Relaxed crystal structures

LaHfCo6B4 (Pmmm), relaxed in r2SCAN:
{"group": "Pmmm", "cell": {"a": 2.939, "b": 5.036, "c": 8.726}, "sites": [["La", "1a", 0, 0, 0], ["Hf", "1g", 0, 0.5, 0.5], ["Co", "1d", 0.5, 0, 0.5], ["Co", "1f", 0.5, 0.5, 0], ["Co", "4v", 0.5, 0.2567, 0.2625], ["B", "2q", 0, 0, 0.3392], ["B", "2r", 0, 0.5, 0.1735]]}
